Relaxed surfaces of CrNaV4O12 (C2/c)

Miller indices refer to the conventional cell with roughly a = 13.6 Å, b = 7.0 Å, c = 9.3 Å, beta = 112.7°. A slab's termination, or an adsorbate's site, needn't be the most stable one. Unless it was free, the lattice is the bulk crystal's, which may come from another functional.

A (20-1) slab with OH added as an adsorbate (Cr4HNa4O49V16, net moment 13 μB), relaxed in r2SCAN+U with the first 21 atoms held:
74
Lattice="7.0269 0 0 3.5134 8.9671 0 0 0 26.9313" pbc="T T F"
O 4.347 3.861 6.438
O 6.271 5.637 6.418
O 2.531 5.59 6.474
O 7.946 3.466 6.701
O 9.308 8.224 7.003
V 5.965 3.633 7.062
O 6.477 8.233 7.13
O 5.807 1.878 7.175
V 2.594 3.615 7.18
Na 0.884 0.781 7.334
O 2.992 1.93 7.341
Cr 4.4 0.631 7.441
V 6.18 6.672 7.694
V 9.614 6.717 7.677
O 4.391 6.687 8.138
O 7.9 6.379 8.369
O 5.92 4.172 8.578
O 2.645 4.215 8.748
O 4.379 0.326 9.288
O 0.946 0.07 9.576
O 9.661 7.114 9.674
O 6.13 6.784 9.841
V 7.959 6.754 10.308
V 4.36 6.872 10.322
O 1.198 2.634 10.359
O 4.091 2.611 10.519
Cr 2.655 3.925 10.669
Na 6.155 3.947 10.754
O 4.077 5.29 10.779
V 4.372 0.992 10.856
V 0.932 1.067 10.893
O 8.236 5.261 11.014
O 6.13 1.051 11.339
O 2.642 0.756 11.507
O 7.946 7.882 11.531
O 4.346 7.69 11.81
O 2.703 3.542 12.607
O 0.867 1.51 12.902
O 6.066 3.35 12.894
O 4.395 1.205 13.09
O 5.805 5.972 13.44
V 2.575 1.201 13.527
V 6.152 1.276 13.527
O 2.941 5.951 13.639
Cr 4.36 7.307 13.752
Na 7.901 7.28 13.801
O 9.951 8.632 13.914
V 2.651 4.362 14.092
V 6.094 4.467 14.131
O 5.816 8.605 14.078
O 7.924 4.451 14.502
O 2.569 2.209 14.837
O 4.385 4.137 14.771
O 6.157 2.009 15.073
O 4.305 7.002 15.689
O 6.164 4.868 16.08
O 8.035 6.814 16.073
O 2.636 4.562 16.315
V 4.456 4.531 16.755
V 7.894 4.649 16.803
Cr 6.183 1.713 16.903
O 0.52 0.364 16.976
O 4.775 0.371 17.063
Na 2.62 1.562 17.061
O 7.588 3.003 17.192
V 4.339 7.653 17.228
O 4.761 3.001 17.414
V 8.076 7.699 17.473
O 6.083 7.822 17.673
O 4.515 5.65 17.964
O 9.759 7.434 18.047
O 7.826 5.423 18.22
O 7.383 7.793 19.373
H 7.134 6.876 19.587

A (20-1) slab with O added as an adsorbate (Cr4Na4O49V16, net moment 12 μB), relaxed in r2SCAN+U with the first 21 atoms held:
73
Lattice="7.0269 0 0 3.5134 8.9671 0 0 0 26.9313" pbc="T T F"
O 4.347 3.861 6.438
O 6.271 5.637 6.418
O 2.531 5.59 6.474
O 7.946 3.466 6.701
O 9.308 8.224 7.003
V 5.965 3.633 7.062
O 6.477 8.233 7.13
O 5.807 1.878 7.175
V 2.594 3.615 7.18
Na 0.884 0.781 7.334
O 2.992 1.93 7.341
Cr 4.4 0.631 7.441
V 6.18 6.672 7.694
V 9.614 6.717 7.677
O 4.391 6.687 8.138
O 7.9 6.379 8.369
O 5.92 4.172 8.578
O 2.645 4.215 8.748
O 4.379 0.326 9.288
O 0.946 0.07 9.576
O 9.661 7.114 9.674
O 6.127 6.778 9.836
V 7.954 6.75 10.294
V 4.356 6.869 10.325
O 1.197 2.628 10.373
O 4.087 2.612 10.536
Cr 2.648 3.917 10.665
Na 6.153 3.906 10.751
O 4.073 5.287 10.782
V 4.385 0.988 10.86
V 0.936 1.055 10.905
O 8.229 5.263 11.015
O 6.128 1.046 11.312
O 2.645 0.757 11.526
O 7.942 7.895 11.501
O 4.345 7.682 11.814
O 2.66 3.54 12.618
O 0.868 1.48 12.93
O 6.104 3.319 12.909
O 4.404 1.19 13.129
O 5.819 5.943 13.406
V 2.575 1.17 13.552
V 6.158 1.266 13.612
O 2.912 5.941 13.641
Na 7.902 7.332 13.663
Cr 4.361 7.297 13.765
O 9.969 8.6 13.944
V 2.654 4.355 14.091
V 6.075 4.454 14.118
O 5.822 8.566 14.091
O 7.904 4.416 14.619
O 4.364 4.118 14.734
O 2.559 2.169 14.871
O 6.169 1.94 15.142
O 4.384 6.923 15.689
O 8.094 7.172 15.886
O 6.146 4.828 16.058
O 2.591 4.563 16.287
V 7.847 4.482 16.701
V 4.406 4.554 16.729
O 0.496 0.27 17.017
Cr 6.12 1.617 17.122
Na 2.553 1.508 17.166
V 4.429 7.59 17.24
O 7.594 2.959 17.333
O 4.683 3.047 17.35
O 4.627 0.404 17.497
V 8.04 7.396 17.46
O 6.089 7.744 17.749
O 7.746 5.568 17.991
O 4.459 5.656 17.971
O 9.662 7.36 18
O 5.322 0.892 18.664

A (20-1) slab with O added as an adsorbate (Cr4Na4O49V16, net moment 10 μB), relaxed in r2SCAN+U with the first 21 atoms held:
73
Lattice="7.0269 0 0 3.5134 8.9671 0 0 0 26.9313" pbc="T T F"
O 4.347 3.861 6.438
O 6.271 5.637 6.418
O 2.531 5.59 6.474
O 7.946 3.466 6.701
O 9.308 8.224 7.003
V 5.965 3.633 7.062
O 6.477 8.233 7.13
O 5.807 1.878 7.175
V 2.594 3.615 7.18
Na 0.884 0.781 7.334
O 2.992 1.93 7.341
Cr 4.4 0.631 7.441
V 6.18 6.672 7.694
V 9.614 6.717 7.677
O 4.391 6.687 8.138
O 7.9 6.379 8.369
O 5.92 4.172 8.578
O 2.645 4.215 8.748
O 4.379 0.326 9.288
O 0.946 0.07 9.576
O 9.661 7.114 9.674
O 6.13 6.783 9.842
V 7.959 6.756 10.308
V 4.36 6.874 10.322
O 1.199 2.634 10.36
O 4.091 2.612 10.518
Cr 2.657 3.927 10.671
Na 6.156 3.944 10.758
O 4.076 5.292 10.779
V 4.373 0.993 10.856
V 0.931 1.068 10.893
O 8.238 5.264 11.016
O 6.13 1.054 11.335
O 2.643 0.759 11.509
O 7.947 7.886 11.529
O 4.345 7.692 11.81
O 2.704 3.549 12.607
O 0.867 1.512 12.904
O 6.06 3.34 12.902
O 4.399 1.205 13.095
O 5.805 5.967 13.431
V 2.576 1.205 13.524
V 6.153 1.278 13.537
O 2.945 5.955 13.657
Cr 4.369 7.31 13.752
Na 7.906 7.283 13.785
O 9.958 8.631 13.915
V 2.646 4.361 14.095
V 6.092 4.467 14.131
O 5.824 8.606 14.069
O 7.92 4.442 14.494
O 2.566 2.214 14.837
O 4.38 4.133 14.778
O 6.16 1.993 15.09
O 4.363 7.042 15.69
O 8.012 6.775 16.046
O 6.155 4.862 16.072
O 2.63 4.56 16.327
V 4.449 4.528 16.753
V 7.882 4.66 16.812
Cr 6.181 1.704 16.923
O 0.515 0.36 17.05
O 4.745 0.37 17.032
Na 2.588 1.627 17.071
O 7.567 3.007 17.207
V 4.417 7.65 17.245
O 4.756 3.003 17.424
V 7.985 7.7 17.428
O 6.094 7.832 17.743
O 4.506 5.674 17.945
O 9.715 7.39 18
O 7.775 5.441 18.217
O 8.264 7.646 19.412

A (20-1) slab with O added as an adsorbate (Cr4Na4O49V16, net moment 12 μB), relaxed in r2SCAN+U with the first 21 atoms held:
73
Lattice="7.0269 0 0 3.5134 8.9671 0 0 0 26.9313" pbc="T T F"
O 4.347 3.861 6.438
O 6.271 5.637 6.418
O 2.531 5.59 6.474
O 7.946 3.466 6.701
O 9.308 8.224 7.003
V 5.965 3.633 7.062
O 6.477 8.233 7.13
O 5.807 1.878 7.175
V 2.594 3.615 7.18
Na 0.884 0.781 7.334
O 2.992 1.93 7.341
Cr 4.4 0.631 7.441
V 6.18 6.672 7.694
V 9.614 6.717 7.677
O 4.391 6.687 8.138
O 7.9 6.379 8.369
O 5.92 4.172 8.578
O 2.645 4.215 8.748
O 4.379 0.326 9.288
O 0.946 0.07 9.576
O 9.661 7.114 9.674
O 6.13 6.787 9.842
V 7.959 6.757 10.311
V 4.36 6.872 10.321
O 1.195 2.639 10.351
O 4.091 2.611 10.514
Cr 2.658 3.928 10.664
Na 6.154 3.95 10.761
O 4.08 5.289 10.772
V 4.372 0.994 10.854
V 0.928 1.075 10.888
O 8.237 5.262 11.014
O 6.127 1.052 11.332
O 2.639 0.763 11.505
O 7.944 7.881 11.537
O 4.344 7.68 11.816
O 2.72 3.556 12.598
O 0.863 1.517 12.89
O 6.021 3.344 12.902
O 4.394 1.203 13.093
V 2.577 1.203 13.514
V 6.153 1.281 13.527
O 5.787 5.96 13.473
O 2.944 5.953 13.687
Cr 4.359 7.31 13.751
Na 7.904 7.261 13.849
O 9.953 8.636 13.912
V 2.627 4.348 14.093
O 5.817 8.608 14.066
V 6.084 4.45 14.151
O 7.913 4.435 14.445
O 2.546 2.224 14.818
O 4.36 4.126 14.813
O 6.185 2.015 15.07
O 4.356 7.09 15.711
O 6.141 4.808 16.096
O 7.96 6.643 16.125
O 2.616 4.517 16.392
O 4.691 0.34 16.677
V 4.428 4.487 16.763
Cr 6.149 1.694 16.902
V 7.862 4.664 16.902
Na 2.536 1.678 17.056
O 0.413 0.291 17.176
O 7.54 2.961 17.204
V 4.417 7.619 17.277
O 4.721 2.961 17.443
V 7.889 7.803 17.362
O 6.122 7.907 17.772
O 4.524 5.691 17.925
O 9.69 7.183 18.104
O 7.736 5.324 18.341
O 8.875 8.033 18.907

A (20-1) slab with O added as an adsorbate (Cr4Na4O49V16, net moment 12 μB), relaxed in r2SCAN+U with the first 21 atoms held:
73
Lattice="7.0269 0 0 3.5134 8.9671 0 0 0 26.9313" pbc="T T F"
O 4.347 3.861 6.438
O 6.271 5.637 6.418
O 2.531 5.59 6.474
O 7.946 3.466 6.701
O 9.308 8.224 7.003
V 5.965 3.633 7.062
O 6.477 8.233 7.13
O 5.807 1.878 7.175
V 2.594 3.615 7.18
Na 0.884 0.781 7.334
O 2.992 1.93 7.341
Cr 4.4 0.631 7.441
V 6.18 6.672 7.694
V 9.614 6.717 7.677
O 4.391 6.687 8.138
O 7.9 6.379 8.369
O 5.92 4.172 8.578
O 2.645 4.215 8.748
O 4.379 0.326 9.288
O 0.946 0.07 9.576
O 9.661 7.114 9.674
O 6.132 6.786 9.845
V 7.962 6.754 10.319
V 4.36 6.875 10.324
O 1.203 2.631 10.358
O 4.098 2.605 10.51
Cr 2.663 3.928 10.671
Na 6.159 3.98 10.758
O 4.08 5.292 10.782
V 4.358 0.99 10.854
V 0.938 1.066 10.889
O 8.242 5.254 11.012
O 6.133 1.046 11.369
O 2.644 0.748 11.493
O 7.953 7.87 11.55
O 4.342 7.702 11.805
O 2.741 3.536 12.602
O 0.871 1.528 12.899
O 6.038 3.364 12.885
O 4.391 1.208 13.072
O 5.812 5.985 13.431
V 2.575 1.219 13.528
V 6.145 1.266 13.455
O 2.94 5.974 13.632
Cr 4.377 7.305 13.759
O 9.948 8.654 13.92
Na 7.899 7.232 13.978
V 2.646 4.379 14.079
V 6.098 4.478 14.129
O 5.827 8.621 14.071
O 7.933 4.481 14.393
O 2.58 2.218 14.84
O 4.386 4.186 14.782
O 6.108 2.072 15.025
O 4.369 6.957 15.654
O 6.218 4.893 16.086
O 2.608 4.539 16.335
O 8.026 6.71 16.457
O 0.438 0.39 16.74
V 4.494 4.644 16.731
Cr 6.21 1.79 16.771
V 7.95 4.777 16.935
Na 2.61 1.624 17.12
O 4.851 0.587 17.183
O 7.487 2.921 17.162
V 4.437 7.742 17.17
O 4.813 3.133 17.385
O 6.011 8.094 17.634
V 8.239 7.87 17.733
O 4.508 5.804 17.924
O 9.847 7.663 18.223
O 8.011 5.049 18.475
O 7.486 7.72 19.303

A (20-1) slab with O2H added as an adsorbate (Cr4HNa4O50V16, net moment 11 μB), relaxed in r2SCAN+U with the first 21 atoms held:
75
Lattice="7.0269 0 0 3.5134 8.9671 0 0 0 26.9313" pbc="T T F"
O 4.347 3.861 6.438
O 6.271 5.637 6.418
O 2.531 5.59 6.474
O 7.946 3.466 6.701
O 9.308 8.224 7.003
V 5.965 3.633 7.062
O 6.477 8.233 7.13
O 5.807 1.878 7.175
V 2.594 3.615 7.18
Na 0.884 0.781 7.334
O 2.992 1.93 7.341
Cr 4.4 0.631 7.441
V 6.18 6.672 7.694
V 9.614 6.717 7.677
O 4.391 6.687 8.138
O 7.9 6.379 8.369
O 5.92 4.172 8.578
O 2.645 4.215 8.748
O 4.379 0.326 9.288
O 0.946 0.07 9.576
O 9.661 7.114 9.674
O 6.129 6.78 9.838
V 7.958 6.753 10.302
V 4.359 6.868 10.321
O 1.195 2.632 10.366
O 4.09 2.613 10.528
Cr 2.651 3.921 10.671
Na 6.151 3.933 10.763
O 4.074 5.287 10.782
V 4.378 0.991 10.857
V 0.931 1.062 10.897
O 8.233 5.263 11.018
O 6.129 1.048 11.33
O 2.643 0.76 11.512
O 7.943 7.89 11.517
O 4.348 7.687 11.807
O 2.678 3.539 12.618
O 0.864 1.494 12.914
O 6.1 3.33 12.921
O 4.402 1.203 13.1
O 5.817 5.958 13.414
V 2.575 1.192 13.529
V 6.153 1.264 13.561
O 2.944 5.939 13.643
Na 7.904 7.295 13.733
Cr 4.37 7.299 13.755
O 9.957 8.612 13.908
V 2.659 4.356 14.104
V 6.094 4.469 14.135
O 5.826 8.592 14.069
O 7.923 4.448 14.578
O 2.566 2.192 14.847
O 4.387 4.117 14.759
O 6.147 1.95 15.123
O 4.362 6.987 15.671
O 8.091 6.986 15.963
O 6.155 4.849 16.069
O 2.63 4.542 16.304
V 4.44 4.509 16.754
V 7.874 4.58 16.758
O 0.516 0.342 17.035
Na 2.626 1.463 17.05
Cr 6.146 1.646 16.964
V 4.412 7.624 17.227
O 4.751 0.373 17.255
O 7.573 2.995 17.278
O 4.743 2.995 17.427
V 8.096 7.608 17.463
O 6.069 7.777 17.719
O 4.503 5.625 17.963
O 9.75 7.375 18.02
O 7.792 5.546 18.083
O 7.665 7.952 19.729
O 8.253 7.073 20.53
H 7.931 7.319 21.418

A (20-1) slab with O2H added as an adsorbate (Cr4HNa4O50V16, net moment 11 μB), relaxed in r2SCAN+U with the first 21 atoms held:
75
Lattice="7.0269 0 0 3.5134 8.9671 0 0 0 26.9313" pbc="T T F"
O 4.347 3.861 6.438
O 6.271 5.637 6.418
O 2.531 5.59 6.474
O 7.946 3.466 6.701
O 9.308 8.224 7.003
V 5.965 3.633 7.062
O 6.477 8.233 7.13
O 5.807 1.878 7.175
V 2.594 3.615 7.18
Na 0.884 0.781 7.334
O 2.992 1.93 7.341
Cr 4.4 0.631 7.441
V 6.18 6.672 7.694
V 9.614 6.717 7.677
O 4.391 6.687 8.138
O 7.9 6.379 8.369
O 5.92 4.172 8.578
O 2.645 4.215 8.748
O 4.379 0.326 9.288
O 0.946 0.07 9.576
O 9.661 7.114 9.674
O 6.129 6.78 9.838
V 7.957 6.753 10.302
V 4.359 6.869 10.321
O 1.195 2.632 10.366
O 4.09 2.613 10.527
Cr 2.651 3.922 10.671
Na 6.15 3.933 10.763
O 4.074 5.288 10.783
V 4.378 0.992 10.857
V 0.931 1.063 10.897
O 8.233 5.263 11.018
O 6.129 1.05 11.329
O 2.643 0.76 11.512
O 7.943 7.89 11.517
O 4.348 7.688 11.806
O 2.679 3.54 12.618
O 0.864 1.496 12.914
O 6.1 3.331 12.921
O 4.403 1.204 13.1
O 5.818 5.959 13.413
V 2.575 1.195 13.527
V 6.153 1.265 13.562
O 2.946 5.939 13.646
Na 7.904 7.299 13.733
Cr 4.371 7.3 13.755
O 9.959 8.613 13.907
V 2.66 4.356 14.105
V 6.096 4.471 14.135
O 5.826 8.595 14.068
O 7.922 4.448 14.577
O 2.566 2.196 14.844
O 4.388 4.117 14.76
O 6.147 1.948 15.125
O 4.37 6.991 15.672
O 8.091 6.979 15.96
O 6.155 4.851 16.069
O 2.631 4.543 16.302
V 4.44 4.511 16.754
V 7.874 4.583 16.759
O 0.515 0.343 17.042
Na 2.625 1.471 17.043
Cr 6.145 1.645 16.966
V 4.419 7.625 17.229
O 4.746 0.37 17.252
O 7.573 2.997 17.276
O 4.743 2.996 17.428
V 8.101 7.606 17.46
O 6.07 7.78 17.726
O 4.502 5.628 17.961
O 9.747 7.374 18.019
O 7.791 5.546 18.086
O 7.695 7.746 19.758
O 8.295 8.798 20.312
H 8.06 8.725 21.255

A (20-1) slab with O2H added as an adsorbate (Cr4HNa4O50V16, net moment 13 μB), relaxed in r2SCAN+U with the first 21 atoms held:
75
Lattice="7.0269 0 0 3.5134 8.9671 0 0 0 26.9313" pbc="T T F"
O 4.347 3.861 6.438
O 6.271 5.637 6.418
O 2.531 5.59 6.474
O 7.946 3.466 6.701
O 9.308 8.224 7.003
V 5.965 3.633 7.062
O 6.477 8.233 7.13
O 5.807 1.878 7.175
V 2.594 3.615 7.18
Na 0.884 0.781 7.334
O 2.992 1.93 7.341
Cr 4.4 0.631 7.441
V 6.18 6.672 7.694
V 9.614 6.717 7.677
O 4.391 6.687 8.138
O 7.9 6.379 8.369
O 5.92 4.172 8.578
O 2.645 4.215 8.748
O 4.379 0.326 9.288
O 0.946 0.07 9.576
O 9.661 7.114 9.674
O 6.129 6.782 9.838
V 7.958 6.753 10.304
V 4.359 6.87 10.321
O 1.197 2.632 10.364
O 4.091 2.611 10.524
Cr 2.653 3.922 10.67
Na 6.152 3.936 10.758
O 4.075 5.289 10.781
V 4.375 0.991 10.857
V 0.932 1.063 10.896
O 8.234 5.261 11.016
O 6.13 1.049 11.334
O 2.643 0.757 11.51
O 7.945 7.886 11.522
O 4.347 7.689 11.808
O 2.689 3.539 12.613
O 0.866 1.499 12.911
O 6.09 3.337 12.908
O 4.399 1.204 13.096
O 5.812 5.966 13.419
V 2.574 1.195 13.53
V 6.152 1.269 13.547
O 2.943 5.946 13.635
Cr 4.365 7.303 13.752
Na 7.905 7.289 13.758
O 9.954 8.62 13.909
V 2.659 4.361 14.097
V 6.097 4.472 14.128
O 5.822 8.595 14.075
O 7.926 4.454 14.543
O 2.569 2.196 14.845
O 4.389 4.126 14.756
O 6.148 1.972 15.103
O 4.326 6.992 15.68
O 8.051 6.92 16.012
O 6.16 4.865 16.065
O 2.637 4.554 16.301
V 4.45 4.522 16.75
V 7.884 4.615 16.766
Cr 6.166 1.682 16.94
O 0.52 0.352 16.997
Na 2.615 1.555 17.08
O 4.759 0.369 17.186
O 7.579 3.001 17.231
V 4.379 7.642 17.224
O 4.752 2.997 17.411
V 7.971 7.668 17.465
O 6.076 7.803 17.709
O 4.517 5.632 17.96
O 7.811 5.512 18.119
O 9.76 7.385 18.056
H 9.533 7.235 19.455
O 7.795 7.728 19.681
O 8.892 7.365 20.294

A (20-1) slab with OH added as an adsorbate (Cr4HNa4O49V16, net moment 11 μB), relaxed in r2SCAN+U with the first 21 atoms held:
74
Lattice="7.0269 0 0 3.5134 8.9671 0 0 0 26.9313" pbc="T T F"
O 4.347 3.861 6.438
O 6.271 5.637 6.418
O 2.531 5.59 6.474
O 7.946 3.466 6.701
O 9.308 8.224 7.003
V 5.965 3.633 7.062
O 6.477 8.233 7.13
O 5.807 1.878 7.175
V 2.594 3.615 7.18
Na 0.884 0.781 7.334
O 2.992 1.93 7.341
Cr 4.4 0.631 7.441
V 6.18 6.672 7.694
V 9.614 6.717 7.677
O 4.391 6.687 8.138
O 7.9 6.379 8.369
O 5.92 4.172 8.578
O 2.645 4.215 8.748
O 4.379 0.326 9.288
O 0.946 0.07 9.576
O 9.661 7.114 9.674
O 6.127 6.779 9.833
V 7.954 6.749 10.292
V 4.357 6.867 10.319
O 1.196 2.624 10.386
O 4.084 2.611 10.539
Cr 2.648 3.913 10.667
Na 6.146 3.888 10.775
O 4.072 5.287 10.781
V 0.93 1.048 10.912
V 4.395 0.985 10.857
O 8.228 5.266 11.019
O 6.125 1.05 11.28
O 2.645 0.769 11.547
O 7.939 7.903 11.494
O 4.343 7.691 11.806
O 2.665 3.533 12.614
O 0.844 1.468 12.949
O 6.104 3.282 12.964
O 4.42 1.184 13.161
O 5.812 5.935 13.38
V 2.565 1.176 13.543
O 2.948 5.922 13.634
Na 7.906 7.324 13.643
V 6.146 1.266 13.692
Cr 4.365 7.296 13.748
O 9.967 8.589 13.947
V 2.662 4.342 14.095
V 6.082 4.467 14.132
O 5.824 8.573 14.091
O 7.913 4.438 14.598
O 4.379 4.092 14.754
O 2.551 2.195 14.85
O 6.148 1.877 15.254
O 4.391 6.947 15.67
O 8.148 7 15.817
O 6.132 4.838 16.048
O 2.634 4.569 16.278
V 4.419 4.516 16.74
V 7.867 4.535 16.682
O 0.461 0.254 17.051
Na 2.556 1.446 17.067
O 4.69 0.39 17.154
Cr 6.042 1.51 17.245
O 7.62 2.992 17.199
V 4.442 7.57 17.224
V 8.064 7.466 17.345
O 4.689 3.023 17.443
O 6.117 7.774 17.676
O 7.736 5.598 17.982
O 4.471 5.666 17.95
O 9.648 7.372 17.978
O 6.332 1.585 18.992
H 5.829 2.317 19.377

A (20-1) slab with O added as an adsorbate (Cr4Na4O49V16, net moment 10 μB), relaxed in r2SCAN+U with the first 21 atoms held:
73
Lattice="7.0269 0 0 3.5134 8.9671 0 0 0 26.9313" pbc="T T F"
O 4.347 3.861 6.438
O 6.271 5.637 6.418
O 2.531 5.59 6.474
O 7.946 3.466 6.701
O 9.308 8.224 7.003
V 5.965 3.633 7.062
O 6.477 8.233 7.13
O 5.807 1.878 7.175
V 2.594 3.615 7.18
Na 0.884 0.781 7.334
O 2.992 1.93 7.341
Cr 4.4 0.631 7.441
V 6.18 6.672 7.694
V 9.614 6.717 7.677
O 4.391 6.687 8.138
O 7.9 6.379 8.369
O 5.92 4.172 8.578
O 2.645 4.215 8.748
O 4.379 0.326 9.288
O 0.946 0.07 9.576
O 9.661 7.114 9.674
O 6.127 6.781 9.834
V 7.954 6.755 10.292
V 4.358 6.868 10.319
O 1.196 2.634 10.375
O 4.077 2.616 10.537
Cr 2.646 3.92 10.661
Na 6.144 3.886 10.772
O 4.073 5.286 10.777
V 4.396 0.992 10.858
V 0.926 1.061 10.904
O 8.228 5.271 11.021
O 6.126 1.066 11.255
O 2.638 0.77 11.541
O 7.939 7.907 11.495
O 4.346 7.675 11.815
O 2.66 3.557 12.614
O 0.85 1.471 12.936
O 6.102 3.298 12.965
O 4.407 1.19 13.131
O 5.817 5.929 13.434
V 2.567 1.167 13.526
V 6.146 1.273 13.692
O 2.952 5.907 13.694
Na 7.924 7.333 13.652
Cr 4.355 7.303 13.751
O 9.967 8.578 13.936
V 2.655 4.313 14.112
O 5.828 8.57 14.086
V 6.087 4.451 14.16
O 7.92 4.42 14.653
O 2.557 2.204 14.833
O 4.377 4.092 14.8
O 6.147 1.869 15.213
O 4.377 7.035 15.706
O 8.142 7.067 15.848
O 6.138 4.803 16.085
O 2.625 4.481 16.375
V 7.853 4.475 16.743
V 4.425 4.452 16.769
Na 2.619 1.421 17.025
O 0.439 0.302 17.199
O 4.775 0.37 17.311
O 7.558 2.93 17.316
V 4.436 7.538 17.278
V 8.083 7.502 17.382
O 4.745 2.965 17.458
Cr 6.14 1.514 17.614
O 6.11 7.775 17.706
O 4.507 5.647 17.946
O 7.736 5.576 17.989
O 9.677 7.308 18.01
O 6.227 1.571 19.152

A (20-1) slab with O2H added as an adsorbate (Cr4HNa4O50V16, net moment 11 μB), relaxed in r2SCAN+U with the first 21 atoms held:
75
Lattice="7.0269 0 0 3.5134 8.9671 0 0 0 26.9313" pbc="T T F"
O 4.347 3.861 6.438
O 6.271 5.637 6.418
O 2.531 5.59 6.474
O 7.946 3.466 6.701
O 9.308 8.224 7.003
V 5.965 3.633 7.062
O 6.477 8.233 7.13
O 5.807 1.878 7.175
V 2.594 3.615 7.18
Na 0.884 0.781 7.334
O 2.992 1.93 7.341
Cr 4.4 0.631 7.441
V 6.18 6.672 7.694
V 9.614 6.717 7.677
O 4.391 6.687 8.138
O 7.9 6.379 8.369
O 5.92 4.172 8.578
O 2.645 4.215 8.748
O 4.379 0.326 9.288
O 0.946 0.07 9.576
O 9.661 7.114 9.674
O 6.128 6.78 9.834
V 7.955 6.75 10.295
V 4.358 6.869 10.319
O 1.196 2.627 10.38
O 4.086 2.612 10.534
Cr 2.649 3.916 10.667
Na 6.147 3.903 10.773
O 4.073 5.289 10.78
V 4.391 0.988 10.858
V 0.93 1.054 10.907
O 8.23 5.265 11.019
O 6.127 1.051 11.296
O 2.642 0.767 11.536
O 7.939 7.9 11.5
O 4.346 7.691 11.807
O 2.674 3.537 12.611
O 0.849 1.479 12.94
O 6.102 3.295 12.955
O 4.413 1.186 13.133
O 5.819 5.946 13.387
V 2.566 1.182 13.535
O 2.953 5.927 13.636
V 6.143 1.267 13.652
Cr 4.368 7.297 13.747
Na 7.909 7.316 13.665
O 9.967 8.596 13.931
V 2.664 4.344 14.095
V 6.094 4.472 14.132
O 5.823 8.582 14.087
O 7.922 4.439 14.582
O 2.564 2.203 14.84
O 4.39 4.109 14.757
O 6.126 1.882 15.219
O 4.387 6.96 15.675
O 8.123 6.949 15.842
O 6.15 4.844 16.056
O 2.637 4.553 16.287
V 4.434 4.51 16.739
V 7.879 4.563 16.714
O 0.515 0.294 17.017
Na 2.621 1.459 17.042
O 4.733 0.353 17.111
Cr 6.166 1.589 17.167
O 7.609 2.975 17.213
V 4.433 7.575 17.229
V 8.075 7.572 17.329
O 4.714 3.005 17.408
O 6.114 7.759 17.706
O 7.774 5.566 18.021
O 4.485 5.653 17.954
O 9.682 7.386 17.988
O 6.222 1.578 19.021
O 7.483 1.444 19.557
H 7.31 1.642 20.493

A (20-1) slab with O2H added as an adsorbate (Cr4HNa4O50V16, net moment 11 μB), relaxed in r2SCAN+U with the first 21 atoms held:
75
Lattice="7.0269 0 0 3.5134 8.9671 0 0 0 26.9313" pbc="T T F"
O 4.347 3.861 6.438
O 6.271 5.637 6.418
O 2.531 5.59 6.474
O 7.946 3.466 6.701
O 9.308 8.224 7.003
V 5.965 3.633 7.062
O 6.477 8.233 7.13
O 5.807 1.878 7.175
V 2.594 3.615 7.18
Na 0.884 0.781 7.334
O 2.992 1.93 7.341
Cr 4.4 0.631 7.441
V 6.18 6.672 7.694
V 9.614 6.717 7.677
O 4.391 6.687 8.138
O 7.9 6.379 8.369
O 5.92 4.172 8.578
O 2.645 4.215 8.748
O 4.379 0.326 9.288
O 0.946 0.07 9.576
O 9.661 7.114 9.674
O 6.128 6.78 9.834
V 7.955 6.75 10.295
V 4.358 6.867 10.319
O 1.194 2.628 10.378
O 4.086 2.611 10.535
Cr 2.649 3.916 10.667
Na 6.146 3.901 10.774
O 4.073 5.287 10.78
V 4.39 0.987 10.858
V 0.928 1.054 10.906
O 8.229 5.265 11.018
O 6.127 1.05 11.297
O 2.642 0.766 11.535
O 7.939 7.899 11.501
O 4.345 7.688 11.807
O 2.674 3.538 12.611
O 0.849 1.48 12.937
O 6.099 3.297 12.957
O 4.412 1.186 13.131
O 5.82 5.948 13.392
V 2.566 1.182 13.533
V 6.144 1.266 13.646
O 2.95 5.926 13.641
Cr 4.367 7.295 13.748
Na 7.91 7.323 13.671
O 9.967 8.596 13.929
V 2.66 4.342 14.098
V 6.094 4.473 14.137
O 5.822 8.583 14.085
O 7.922 4.435 14.584
O 2.564 2.205 14.837
O 4.389 4.112 14.761
O 6.128 1.882 15.213
O 4.385 6.96 15.676
O 8.118 6.943 15.849
O 6.151 4.849 16.061
O 2.634 4.547 16.297
V 4.433 4.515 16.743
V 7.877 4.575 16.73
O 0.523 0.306 16.994
Na 2.624 1.48 17.037
O 4.717 0.357 17.098
Cr 6.176 1.6 17.156
O 7.595 2.989 17.243
V 4.432 7.585 17.227
V 8.075 7.59 17.329
O 4.723 3.008 17.411
O 6.108 7.763 17.711
O 7.778 5.576 18.034
O 4.481 5.656 17.956
O 9.688 7.407 17.989
O 6.201 1.454 19.013
O 7.457 1.403 19.558
H 7.255 1.346 20.506
